Relaxed structures from a DFT study of interstitial Na at the C core of the basal 90° Shockley partial in SiC (P63mc)

They can include metastable forms and reference structures, such as a clean host or a free molecule. Learned potentials proposed many of the starting structures, and made any amorphous part.

The defect in the dipole's cell (C448NaSi448, charge -1), relaxed in r2SCAN:
897
Lattice="19.5527 -20.1928 -1.5565 17.7566 20.1928 1.5522 0 0 12.3107" pbc="T T T"
Si 8.989 -2.405 -0.126
C 17.565 -17.965 -0.03
Si 19.354 -17.339 -0.031
C 19.444 -15.446 -0.025
Si 15.935 -14.796 -0.019
Si 21.232 -14.817 -0.028
C 15.969 -12.907 -0.016
C 21.278 -12.915 -0.023
Si 14.206 -12.277 -0.013
Si 19.508 -12.285 -0.019
Si 24.849 -12.304 -0.026
C 14.207 -10.407 -0.009
C 19.521 -10.394 -0.013
C 24.865 -10.393 -0.018
Si 12.432 -9.795 -0.008
Si 17.743 -9.765 -0.01
Si 23.083 -9.753 -0.015
Si 28.434 -9.76 -0.016
C 12.42 -7.927 -0.005
C 17.726 -7.875 -0.004
C 23.079 -7.842 -0.009
C 28.443 -7.831 -0.01
Si 8.89 -7.358 -0.027
Si 14.176 -7.286 -0.002
Si 19.494 -7.241 -0.005
Si 24.86 -7.197 -0.009
Si 30.236 -7.207 -0.019
C 8.9 -5.518 -0.043
C 14.142 -5.411 0.008
C 19.446 -5.352 0
C 24.833 -5.285 -0.003
C 30.261 -5.29 -0.024
Si 10.656 -4.9 0.001
Si 5.415 -4.804 -0.029
Si 15.883 -4.751 0.006
Si 21.209 -4.706 -0.004
Si 32.081 -4.691 -0.017
Si 26.622 -4.619 0.03
C 10.671 -3.074 0.03
C 5.493 -2.921 -0.036
C 15.792 -2.86 0.017
C 21.099 -2.811 -0.005
C 32.159 -2.786 -0.025
Si 14.003 -2.257 0.024
Si 3.792 -2.234 -0.012
Si 19.281 -2.198 0.006
Si 24.648 -2.116 0.013
Si 30.373 -2.109 -0.034
C 4.027 -0.34 0.042
C 19.082 -0.312 0.011
C 36 -0.303 -0.025
Si 17.272 0.31 0.033
C 26.568 -2.684 0.09
C 13.813 -0.366 0.054
Si 5.896 0.247 0.092
Si 12.006 0.216 0.117
Si 27.171 0.538 0.369
Si 9.428 0.195 1.282
C 8.072 -3.042 1.398
Si 25.083 0.536 1.405
C 8.967 2.097 1.441
C 20.206 -17.976 1.507
Si 22.011 -17.351 1.503
C 22.104 -15.455 1.509
C 16.801 -15.433 1.518
Si 18.578 -14.807 1.515
Si 23.904 -14.836 1.502
C 13.326 -12.886 1.526
C 18.621 -12.911 1.52
C 23.945 -12.927 1.512
Si 16.855 -12.281 1.523
Si 22.173 -12.289 1.517
C 11.551 -10.416 1.531
C 16.861 -10.399 1.527
C 22.189 -10.39 1.523
C 27.539 -10.405 1.522
Si 9.775 -9.809 1.528
Si 15.086 -9.778 1.53
Si 20.408 -9.76 1.527
Si 25.76 -9.752 1.523
C 9.77 -7.949 1.521
C 15.069 -7.896 1.535
C 20.395 -7.861 1.532
C 25.764 -7.83 1.529
Si 11.536 -7.329 1.538
Si 16.829 -7.257 1.536
Si 22.17 -7.224 1.531
Si 27.55 -7.188 1.534
C 6.257 -5.457 1.512
C 16.782 -5.373 1.543
C 22.126 -5.33 1.534
C 27.559 -5.268 1.546
Si 8.035 -4.885 1.473
Si 13.249 -4.788 1.546
Si 18.534 -4.726 1.539
Si 23.897 -4.675 1.535
Si 29.386 -4.657 1.53
C 2.88 -2.869 1.518
C 18.426 -2.833 1.544
C 23.784 -2.781 1.538
C 29.454 -2.76 1.529
Si 6.375 -2.359 1.513
Si 21.949 -2.174 1.538
Si 33.112 -2.175 1.516
C 1.317 -0.314 1.524
C 21.708 -0.292 1.536
C 33.347 -0.282 1.487
Si 3.121 0.307 1.529
Si 35.145 0.336 1.503
Si 29.922 0.393 1.519
C 3.33 2.202 1.524
C 19.735 2.222 1.55
Si 5.163 2.804 1.519
Si 10.754 2.754 1.544
Si 21.475 2.867 1.544
Si 31.853 2.893 1.536
C 5.236 4.708 1.522
C 10.687 4.662 1.541
C 16.073 4.713 1.549
C 21.4 4.752 1.547
C 31.918 4.778 1.537
Si 7.048 5.311 1.51
Si 12.47 5.313 1.548
Si 17.842 5.356 1.547
Si 28.426 5.458 1.546
C 7.072 7.236 1.528
C 12.444 7.226 1.544
C 17.801 7.253 1.544
C 23.121 7.285 1.547
C 28.426 7.32 1.543
Si 10.654 7.853 1.542
Si 16.015 7.87 1.545
Si 21.344 7.891 1.544
Si 26.652 7.917 1.549
C 10.658 9.773 1.542
C 16.009 9.765 1.543
C 21.331 9.768 1.54
C 26.645 9.775 1.541
Si 14.231 10.401 1.544
Si 19.561 10.4 1.541
Si 24.869 10.387 1.539
C 14.253 12.308 1.544
C 19.574 12.29 1.539
C 24.868 12.253 1.533
Si 16.042 12.93 1.541
Si 21.351 12.905 1.536
C 16.096 14.824 1.54
C 21.392 14.786 1.532
Si 17.894 15.452 1.537
C 18.001 17.347 1.535
Si 16.253 17.994 1.536
C 11.519 -5.472 1.551
C 13.181 -2.898 1.565
Si 11.407 -2.312 1.562
Si 16.622 -2.217 1.557
Si 27.663 -2.094 1.605
C 16.413 -0.331 1.575
Si 14.585 0.282 1.611
Si 19.911 0.329 1.551
C 14.394 2.178 1.572
C 30.079 2.287 1.554
C 24.912 2.387 1.552
Si 16.163 2.82 1.56
Si 26.663 2.992 1.601
C 26.665 4.847 1.573
Si 23.15 5.407 1.552
C 6.738 -0.522 1.717
C 11.186 -0.419 1.659
C 28.154 -0.241 1.736
C 8.263 -0.532 2.503
Si 8.802 -2.362 2.94
Si 19.352 -17.34 3.05
C 8.883 -5.485 3.036
Si 24.69 -2.119 3.046
C 30.815 -0.251 3.009
C 24.42 -0.236 3.002
Si 32.557 0.359 3.042
C 6.042 2.142 3.037
Si 7.928 2.716 2.979
C 7.943 4.646 3.029
C 17.562 -17.965 3.052
C 19.444 -15.446 3.054
Si 15.946 -14.783 3.059
Si 21.232 -14.818 3.051
C 15.976 -12.899 3.063
C 21.278 -12.915 3.056
Si 14.208 -12.279 3.066
Si 19.508 -12.286 3.06
Si 24.849 -12.306 3.052
C 14.209 -10.408 3.069
C 19.52 -10.395 3.065
C 24.865 -10.394 3.061
Si 12.434 -9.797 3.069
Si 17.743 -9.767 3.067
Si 23.084 -9.753 3.063
Si 28.433 -9.76 3.064
C 12.424 -7.932 3.07
C 17.725 -7.876 3.072
C 23.079 -7.843 3.068
C 28.443 -7.831 3.073
Si 8.888 -7.34 3.054
Si 14.178 -7.284 3.073
Si 19.493 -7.241 3.072
Si 24.861 -7.199 3.068
Si 30.236 -7.207 3.074
C 14.141 -5.408 3.08
C 19.443 -5.353 3.076
C 24.836 -5.289 3.07
C 30.263 -5.29 3.081
Si 5.409 -4.814 3.058
Si 10.623 -4.83 3.07
Si 15.881 -4.746 3.082
Si 21.206 -4.708 3.074
Si 32.088 -4.699 3.069
Si 26.625 -4.621 3.075
C 5.485 -2.939 3.055
C 10.575 -2.938 3.087
C 15.782 -2.854 3.093
C 21.092 -2.816 3.075
C 32.18 -2.804 3.07
C 26.576 -2.689 3.078
Si 3.774 -2.245 3.055
Si 13.986 -2.247 3.11
Si 19.275 -2.199 3.082
Si 30.411 -2.113 3.065
C 3.934 -0.344 3.062
C 19.064 -0.314 3.08
C 35.971 -0.302 3.052
Si 5.733 0.245 3.083
Si 0.464 0.324 3.058
Si 17.264 0.31 3.099
Si 22.565 0.361 3.053
C 11.663 2.121 3.114
C 17.081 2.205 3.094
C 22.36 2.248 3.085
C 32.703 2.253 3.068
C 27.525 2.376 3.147
Si 13.455 2.777 3.11
Si 18.832 2.844 3.086
Si 24.074 2.932 3.103
Si 34.477 2.87 3.064
Si 29.275 2.998 3.089
C 13.377 4.679 3.09
C 18.745 4.732 3.085
C 24.033 4.803 3.101
C 29.299 4.849 3.08
Si 9.751 5.276 3.072
Si 15.158 5.333 3.089
Si 20.504 5.376 3.085
Si 25.784 5.446 3.107
Si 31.068 5.435 3.077
C 9.754 7.209 3.078
C 15.123 7.238 3.084
C 20.466 7.265 3.083
C 25.771 7.311 3.092
Si 7.974 7.866 3.069
Si 13.332 7.857 3.085
Si 18.685 7.88 3.083
Si 23.996 7.907 3.086
Si 29.311 7.917 3.083
C 13.332 9.765 3.083
C 18.674 9.767 3.08
C 23.985 9.772 3.08
Si 11.554 10.417 3.082
Si 16.9 10.399 3.081
Si 22.213 10.394 3.079
C 11.569 12.342 3.083
C 16.92 12.297 3.08
C 22.218 12.272 3.075
Si 13.367 12.949 3.081
Si 18.702 12.92 3.078
Si 23.993 12.871 3.071
C 13.411 14.849 3.079
C 18.752 14.808 3.076
Si 20.539 15.431 3.072
Si 15.221 15.466 3.077
C 15.322 17.364 3.073
Si 18.903 17.981 3.074
C 13.72 -0.365 3.166
Si 11.828 0.218 3.251
Si 27.874 0.564 3.441
Si 8.282 0.196 4.318
C 8.044 -3.01 4.522
Si 29.967 0.539 4.467
C 8.763 2.074 4.521
C 20.212 -17.977 4.587
Si 22.016 -17.355 4.583
C 22.107 -15.458 4.587
C 16.799 -15.435 4.597
Si 18.579 -14.809 4.596
Si 23.907 -14.841 4.582
C 13.322 -12.892 4.605
C 18.621 -12.913 4.599
C 23.948 -12.93 4.591
Si 16.856 -12.282 4.602
Si 22.174 -12.291 4.595
C 11.551 -10.414 4.606
C 16.862 -10.4 4.606
C 22.19 -10.391 4.601
C 27.538 -10.408 4.599
Si 9.775 -9.806 4.603
Si 15.087 -9.777 4.607
Si 20.409 -9.759 4.604
Si 25.76 -9.752 4.601
C 9.77 -7.946 4.593
C 15.07 -7.897 4.609
C 20.397 -7.86 4.609
C 25.762 -7.829 4.607
Si 11.533 -7.322 4.6
Si 16.829 -7.257 4.611
Si 22.173 -7.222 4.608
Si 27.546 -7.179 4.612
C 6.254 -5.46 4.595
C 11.514 -5.462 4.599
C 16.782 -5.374 4.617
C 22.132 -5.325 4.611
C 27.537 -5.245 4.624
Si 8.02 -4.865 4.569
Si 13.251 -4.794 4.62
Si 18.534 -4.726 4.616
Si 23.908 -4.668 4.608
Si 29.34 -4.606 4.606
C 2.874 -2.866 4.594
C 13.181 -2.914 4.634
C 18.426 -2.835 4.62
C 23.818 -2.766 4.6
C 29.337 -2.633 4.601
Si 6.359 -2.293 4.593
Si 16.624 -2.217 4.629
Si 21.96 -2.172 4.606
Si 33.123 -2.176 4.6
C 6.51 -0.393 4.617
C 1.299 -0.315 4.594
C 16.431 -0.331 4.634
C 21.707 -0.292 4.583
C 33.349 -0.284 4.597
Si 3.094 0.308 4.594
Si 19.906 0.328 4.608
Si 35.145 0.336 4.602
Si 25.124 0.387 4.602
C 3.324 2.201 4.592
C 14.405 2.177 4.639
C 19.729 2.221 4.622
C 24.96 2.285 4.634
C 30.138 2.389 4.617
Si 10.665 2.666 4.618
Si 5.155 2.811 4.578
Si 16.165 2.821 4.632
Si 21.468 2.867 4.621
Si 31.887 2.935 4.61
C 10.643 4.613 4.619
C 5.232 4.711 4.59
C 16.075 4.713 4.626
C 21.397 4.753 4.623
C 26.663 4.833 4.648
C 31.938 4.806 4.613
Si 7.046 5.305 4.58
Si 12.445 5.286 4.625
Si 17.842 5.356 4.624
Si 23.143 5.419 4.628
Si 28.425 5.447 4.629
C 7.073 7.231 4.601
C 12.432 7.211 4.621
C 17.801 7.252 4.622
C 23.117 7.293 4.625
C 28.426 7.313 4.623
Si 10.649 7.851 4.617
Si 16.014 7.868 4.622
Si 21.342 7.894 4.622
Si 26.652 7.915 4.628
C 10.657 9.771 4.619
C 16.008 9.764 4.62
C 21.329 9.769 4.619
C 26.645 9.773 4.62
Si 14.23 10.402 4.621
Si 19.559 10.399 4.619
Si 24.871 10.388 4.618
C 14.251 12.309 4.62
C 19.572 12.288 4.617
C 24.869 12.256 4.612
Si 16.041 12.93 4.618
Si 21.348 12.901 4.614
C 16.093 14.824 4.616
C 21.387 14.78 4.611
Si 17.889 15.451 4.614
C 17.991 17.348 4.611
Si 16.243 17.994 4.613
Si 11.403 -2.35 4.666
Si 27.383 -2.065 4.672
Si 14.611 0.279 4.663
Si 26.669 2.974 4.675
C 26.898 -0.233 4.799
C 10.99 -0.52 4.89
C 9.349 -0.585 5.591
Si 8.979 -2.403 6.009
C 17.569 -17.965 6.129
Si 19.359 -17.342 6.13
C 19.448 -15.448 6.133
Si 15.936 -14.796 6.136
Si 21.237 -14.821 6.131
C 15.969 -12.907 6.14
C 21.28 -12.918 6.135
Si 14.206 -12.277 6.142
Si 19.51 -12.287 6.137
Si 24.848 -12.306 6.132
C 14.207 -10.406 6.144
C 19.521 -10.395 6.142
C 24.864 -10.394 6.139
Si 12.432 -9.794 6.144
Si 17.744 -9.766 6.144
Si 23.083 -9.753 6.141
Si 28.433 -9.762 6.139
C 12.42 -7.926 6.141
C 17.726 -7.875 6.149
C 23.078 -7.843 6.146
C 28.443 -7.832 6.146
Si 8.888 -7.344 6.129
Si 14.177 -7.287 6.148
Si 19.493 -7.241 6.149
Si 24.86 -7.198 6.147
Si 30.235 -7.208 6.137
C 8.894 -5.496 6.108
C 30.261 -5.29 6.132
Si 5.411 -4.793 6.13
Si 21.208 -4.706 6.15
Si 32.081 -4.691 6.139
C 5.48 -2.91 6.124
C 21.098 -2.811 6.148
C 32.16 -2.786 6.131
Si 3.769 -2.23 6.132
Si 30.374 -2.109 6.122
C 3.906 -0.331 6.128
C 24.24 -0.262 6.106
C 35.992 -0.304 6.135
C 30.636 -0.218 6.074
Si 0.477 0.323 6.143
Si 5.7 0.286 6.106
Si 22.498 0.351 6.133
Si 32.489 0.37 6.116
C 6.008 2.174 6.117
C 32.692 2.255 6.147
Si 7.873 2.734 6.079
Si 34.474 2.867 6.147
C 7.931 4.657 6.12
Si 9.739 5.279 6.143
Si 7.972 7.864 6.146
Si 20.537 15.433 6.15
Si 18.897 17.981 6.15
C 14.144 -5.417 6.152
C 19.445 -5.352 6.152
C 24.833 -5.286 6.153
Si 10.656 -4.884 6.158
Si 15.882 -4.75 6.157
Si 26.622 -4.619 6.186
C 10.668 -3.058 6.185
C 15.791 -2.861 6.165
C 26.568 -2.685 6.246
Si 13.999 -2.254 6.18
Si 19.279 -2.199 6.156
Si 24.648 -2.116 6.169
C 13.801 -0.369 6.185
C 19.077 -0.313 6.158
Si 17.264 0.308 6.172
C 11.68 2.108 6.153
C 17.081 2.202 6.17
C 22.35 2.247 6.155
C 27.514 2.354 6.226
Si 13.46 2.776 6.167
Si 18.832 2.841 6.164
Si 24.068 2.936 6.156
Si 29.267 2.946 6.172
C 13.379 4.678 6.164
C 18.746 4.73 6.163
C 24.03 4.804 6.159
C 29.292 4.818 6.166
Si 15.158 5.332 6.163
Si 20.504 5.375 6.162
Si 25.783 5.444 6.181
Si 31.062 5.424 6.155
C 9.752 7.209 6.154
C 15.123 7.237 6.161
C 20.466 7.264 6.161
C 25.77 7.31 6.168
Si 13.332 7.853 6.159
Si 18.685 7.88 6.161
Si 23.996 7.907 6.164
Si 29.31 7.919 6.159
C 13.333 9.761 6.159
C 18.674 9.767 6.159
C 23.985 9.772 6.158
Si 11.555 10.411 6.159
Si 16.9 10.4 6.159
Si 22.213 10.395 6.157
C 11.575 12.33 6.161
C 16.919 12.298 6.157
C 22.218 12.272 6.154
Si 13.37 12.946 6.161
Si 18.701 12.921 6.155
Si 23.993 12.872 6.152
C 13.416 14.846 6.162
C 18.75 14.809 6.153
Si 15.224 15.465 6.157
C 15.329 17.363 6.157
Si 11.941 0.195 6.31
Si 27.171 0.538 6.525
Si 8.465 0.096 7.4
Si 8.04 -4.848 7.631
C 8.093 -2.996 7.562
Si 6.408 -2.268 7.632
C 6.556 -0.381 7.554
C 33.351 -0.282 7.647
Si 25.083 0.536 7.561
C 8.796 2.085 7.587
Si 10.738 2.745 7.633
C 20.216 -17.977 7.671
Si 22.025 -17.36 7.671
C 22.11 -15.462 7.671
C 16.801 -15.433 7.673
Si 18.579 -14.807 7.671
Si 23.911 -14.847 7.668
C 13.326 -12.885 7.681
C 18.621 -12.912 7.675
C 23.949 -12.933 7.672
Si 16.855 -12.282 7.678
Si 22.175 -12.292 7.674
C 11.551 -10.414 7.684
C 16.862 -10.4 7.682
C 22.191 -10.392 7.679
C 27.54 -10.408 7.678
Si 9.775 -9.806 7.682
Si 15.086 -9.779 7.684
Si 20.409 -9.761 7.682
Si 25.76 -9.753 7.678
C 9.77 -7.946 7.672
C 15.069 -7.899 7.687
C 20.395 -7.862 7.687
C 25.764 -7.831 7.684
Si 11.539 -7.334 7.686
Si 16.829 -7.259 7.688
Si 22.17 -7.225 7.686
Si 27.55 -7.188 7.689
C 11.529 -5.486 7.694
C 6.266 -5.441 7.664
C 16.784 -5.377 7.694
C 22.125 -5.33 7.689
C 27.559 -5.268 7.701
Si 13.263 -4.803 7.698
Si 18.536 -4.728 7.692
Si 23.897 -4.676 7.69
Si 29.386 -4.657 7.685
C 2.884 -2.86 7.677
C 13.216 -2.937 7.717
C 18.431 -2.836 7.696
C 23.783 -2.781 7.693
C 29.454 -2.76 7.684
Si 11.445 -2.314 7.734
Si 16.629 -2.223 7.704
Si 21.948 -2.175 7.692
Si 33.114 -2.175 7.674
C 1.316 -0.314 7.686
C 16.428 -0.336 7.718
C 21.705 -0.293 7.69
Si 3.119 0.307 7.684
Si 14.608 0.269 7.731
Si 19.906 0.328 7.702
Si 35.15 0.336 7.667
Si 29.922 0.393 7.675
C 3.326 2.2 7.68
C 14.399 2.169 7.715
C 19.733 2.221 7.703
C 30.08 2.287 7.709
C 24.912 2.387 7.708
Si 5.15 2.805 7.669
Si 16.164 2.817 7.707
Si 21.474 2.866 7.698
Si 31.853 2.893 7.692
C 10.663 4.645 7.688
C 5.233 4.708 7.679
C 16.073 4.711 7.702
C 21.4 4.751 7.702
C 26.665 4.847 7.728
C 31.918 4.778 7.693
Si 7.042 5.314 7.665
Si 12.464 5.303 7.7
Si 17.842 5.355 7.7
Si 23.149 5.406 7.707
Si 28.425 5.458 7.701
C 7.071 7.236 7.683
C 12.438 7.218 7.699
C 17.801 7.252 7.699
C 23.121 7.285 7.703
C 28.426 7.321 7.698
Si 10.65 7.849 7.695
Si 16.015 7.87 7.699
Si 21.344 7.891 7.7
Si 26.651 7.917 7.704
C 10.657 9.77 7.697
C 16.009 9.765 7.698
C 21.331 9.769 7.697
C 26.645 9.776 7.696
Si 14.23 10.4 7.698
Si 19.561 10.4 7.696
Si 24.87 10.389 7.696
C 14.252 12.307 7.699
C 19.574 12.291 7.694
C 24.869 12.255 7.69
Si 16.042 12.93 7.697
Si 21.351 12.908 7.692
C 16.095 14.824 7.696
C 21.39 14.788 7.688
Si 17.892 15.452 7.694
C 17.997 17.348 7.694
Si 16.249 17.994 7.694
Si 27.663 -2.094 7.761
C 11.354 -0.506 7.83
Si 26.662 2.992 7.756
C 28.154 -0.241 7.891
C 8.668 -0.649 9.035
Si 8.893 -2.381 9.141
Na 9.969 0.941 9.134
C 17.563 -17.964 9.208
Si 19.355 -17.339 9.207
C 19.444 -15.445 9.21
Si 15.946 -14.782 9.214
Si 21.233 -14.819 9.207
C 15.976 -12.899 9.217
C 21.278 -12.917 9.212
Si 14.208 -12.279 9.222
Si 19.508 -12.286 9.215
Si 24.85 -12.306 9.21
C 14.21 -10.409 9.224
C 19.521 -10.395 9.22
C 24.866 -10.395 9.217
Si 12.435 -9.799 9.223
Si 17.742 -9.767 9.223
Si 23.084 -9.754 9.219
Si 28.433 -9.76 9.219
C 12.426 -7.936 9.224
C 17.724 -7.876 9.228
C 23.079 -7.843 9.223
C 28.443 -7.831 9.228
Si 8.888 -7.336 9.206
Si 14.18 -7.291 9.229
Si 19.492 -7.242 9.227
Si 24.861 -7.199 9.223
Si 30.236 -7.207 9.229
C 8.891 -5.483 9.188
C 14.15 -5.421 9.237
C 19.443 -5.354 9.232
C 24.836 -5.289 9.225
C 30.263 -5.29 9.236
Si 10.649 -4.861 9.224
Si 5.429 -4.783 9.203
Si 15.89 -4.757 9.238
Si 21.206 -4.708 9.229
Si 32.088 -4.699 9.224
Si 26.624 -4.621 9.23
C 10.637 -3.017 9.25
C 5.524 -2.891 9.192
C 15.81 -2.869 9.25
C 21.092 -2.816 9.23
C 32.18 -2.804 9.226
C 26.575 -2.689 9.233
Si 3.8 -2.228 9.207
Si 19.276 -2.201 9.237
Si 24.688 -2.119 9.201
Si 30.411 -2.113 9.22
C 3.99 -0.334 9.209
C 19.065 -0.316 9.236
C 30.815 -0.251 9.165
C 35.987 -0.302 9.217
C 24.417 -0.237 9.158
Si 5.825 0.246 9.185
Si 0.489 0.323 9.229
Si 22.562 0.361 9.208
Si 32.557 0.36 9.199
C 6.038 2.149 9.201
C 17.081 2.203 9.247
C 22.359 2.248 9.24
C 32.704 2.254 9.224
Si 7.873 2.749 9.162
Si 18.832 2.843 9.24
Si 34.478 2.871 9.22
Si 29.274 2.998 9.244
C 7.937 4.662 9.198
C 13.389 4.69 9.242
C 18.746 4.732 9.239
C 29.298 4.85 9.235
Si 9.748 5.274 9.229
Si 15.165 5.34 9.241
Si 20.504 5.376 9.239
Si 31.068 5.435 9.232
C 9.755 7.205 9.234
C 15.126 7.243 9.239
C 20.466 7.265 9.238
C 25.771 7.311 9.247
Si 7.974 7.863 9.227
Si 13.334 7.857 9.238
Si 18.686 7.881 9.237
Si 23.996 7.908 9.241
Si 29.31 7.918 9.237
C 13.333 9.765 9.237
C 18.675 9.769 9.236
C 23.985 9.773 9.235
Si 11.554 10.417 9.236
Si 16.901 10.401 9.236
Si 22.215 10.399 9.234
C 11.569 12.341 9.238
C 16.921 12.299 9.235
C 22.222 12.279 9.23
Si 13.368 12.949 9.236
Si 18.704 12.923 9.233
Si 23.998 12.883 9.227
C 13.411 14.85 9.235
C 18.755 14.812 9.232
Si 20.543 15.439 9.228
Si 15.222 15.466 9.235
C 15.323 17.365 9.233
Si 18.906 17.983 9.233
Si 14.025 -2.285 9.257
C 13.859 -0.399 9.336
Si 12.068 0.123 9.338
Si 17.267 0.308 9.252
C 11.737 2.132 9.265
C 27.525 2.376 9.302
Si 13.489 2.792 9.256
Si 24.073 2.931 9.258
C 24.032 4.802 9.257
Si 25.783 5.447 9.262
Si 27.874 0.564 9.595
Si 8.319 0.107 10.619
Si 29.966 0.539 10.622
C 20.215 -17.976 10.742
Si 22.022 -17.356 10.742
C 22.108 -15.459 10.743
Si 18.576 -14.807 10.75
Si 23.909 -14.844 10.74
C 23.948 -12.932 10.746
C 9.771 -7.95 10.746
C 6.262 -5.451 10.744
Si 8.037 -4.871 10.733
C 8.082 -3.028 10.706
Si 6.403 -2.294 10.743
C 21.705 -0.293 10.74
C 8.773 2.08 10.698
C 16.798 -15.434 10.752
C 13.323 -12.892 10.76
C 18.62 -12.911 10.754
Si 16.855 -12.281 10.758
Si 22.174 -12.291 10.75
C 11.552 -10.415 10.763
C 16.861 -10.399 10.762
C 22.19 -10.391 10.756
C 27.539 -10.406 10.755
Si 9.775 -9.809 10.757
Si 15.086 -9.778 10.764
Si 20.409 -9.759 10.759
Si 25.761 -9.751 10.756
C 15.069 -7.897 10.77
C 20.396 -7.859 10.765
C 25.763 -7.828 10.762
Si 11.538 -7.335 10.759
Si 16.829 -7.259 10.769
Si 22.172 -7.222 10.763
Si 27.546 -7.179 10.767
C 11.526 -5.484 10.764
C 16.785 -5.377 10.777
C 22.132 -5.325 10.767
C 27.537 -5.244 10.78
Si 13.259 -4.806 10.775
Si 18.536 -4.728 10.774
Si 23.908 -4.668 10.763
Si 29.34 -4.606 10.761
C 2.896 -2.856 10.751
C 13.207 -2.925 10.792
C 18.432 -2.837 10.78
C 23.817 -2.766 10.756
C 29.337 -2.633 10.756
Si 11.426 -2.387 10.809
Si 16.635 -2.222 10.79
Si 21.959 -2.172 10.762
Si 33.124 -2.176 10.755
Si 27.383 -2.065 10.827
C 6.543 -0.4 10.815
C 1.356 -0.314 10.767
C 16.458 -0.334 10.807
C 33.351 -0.283 10.753
Si 3.186 0.3 10.776
Si 14.663 0.283 10.842
Si 19.905 0.327 10.765
Si 35.148 0.337 10.758
Si 25.123 0.387 10.757
C 3.351 2.194 10.768
C 14.421 2.178 10.8
C 19.727 2.221 10.779
C 24.96 2.285 10.789
C 30.137 2.39 10.772
Si 10.737 2.723 10.811
Si 5.183 2.781 10.765
Si 16.177 2.825 10.789
Si 21.467 2.867 10.776
Si 31.886 2.936 10.765
Si 26.669 2.974 10.83
C 10.663 4.636 10.778
C 5.245 4.693 10.762
C 16.08 4.717 10.781
C 21.397 4.753 10.778
C 26.663 4.833 10.804
C 31.937 4.807 10.768
Si 7.053 5.304 10.754
Si 12.464 5.302 10.779
Si 17.846 5.359 10.779
Si 23.143 5.419 10.783
Si 28.425 5.447 10.784
C 7.074 7.231 10.764
C 12.438 7.219 10.777
C 17.803 7.254 10.777
C 23.117 7.293 10.78
C 28.426 7.314 10.778
Si 10.652 7.853 10.773
Si 16.017 7.872 10.777
Si 21.342 7.895 10.777
Si 26.652 7.916 10.782
C 10.658 9.772 10.774
C 16.009 9.767 10.775
C 21.33 9.772 10.773
C 26.645 9.774 10.773
Si 14.231 10.403 10.775
Si 19.561 10.403 10.774
Si 24.871 10.39 10.772
C 14.252 12.311 10.775
C 19.577 12.294 10.772
C 24.87 12.258 10.765
Si 16.043 12.931 10.774
Si 21.355 12.913 10.769
C 16.095 14.825 10.773
C 21.401 14.797 10.765
Si 17.893 15.454 10.771
C 17.999 17.351 10.772
Si 16.249 17.995 10.773
C 11.073 -0.556 11.049
C 26.897 -0.233 10.954
C 9.48 -0.566 11.844
C 30.634 -0.217 12.228
C 24.24 -0.262 12.261
Si 0.489 0.324 12.294
Si 22.498 0.351 12.289
Si 32.487 0.37 12.269
C 6.082 2.146 12.323
C 11.709 2.122 12.338
C 17.082 2.205 12.333
C 22.35 2.247 12.311
C 32.69 2.255 12.301
Si 7.948 2.722 12.265
Si 13.483 2.79 12.33
Si 18.835 2.843 12.323
Si 24.068 2.936 12.311
Si 29.266 2.947 12.327
Si 34.471 2.868 12.3
C 7.952 4.651 12.29
C 13.389 4.689 12.32
C 18.747 4.731 12.319
C 24.03 4.804 12.315
C 29.292 4.819 12.321
Si 9.755 5.286 12.313
Si 15.166 5.339 12.318
Si 20.505 5.376 12.318
Si 25.783 5.444 12.336
Si 31.062 5.424 12.31
C 9.756 7.214 12.312
C 15.127 7.241 12.316
C 20.466 7.265 12.316
C 25.77 7.31 12.323
Si 7.975 7.867 12.304
Si 13.336 7.86 12.315
Si 18.686 7.881 12.316
Si 23.996 7.907 12.318
Si 29.311 7.919 12.315
C 13.335 9.765 12.314
C 18.675 9.769 12.313
C 23.985 9.772 12.312
Si 11.556 10.413 12.314
Si 16.901 10.401 12.314
Si 22.214 10.397 12.311
C 11.575 12.331 12.316
C 16.921 12.3 12.313
C 22.22 12.276 12.308
Si 13.37 12.947 12.316
Si 18.704 12.924 12.31
Si 23.995 12.877 12.303
C 13.417 14.846 12.317
C 18.758 14.813 12.308
Si 20.547 15.44 12.305
Si 15.225 15.465 12.313
C 15.329 17.363 12.312
Si 18.916 17.983 12.309
C 27.514 2.354 12.381
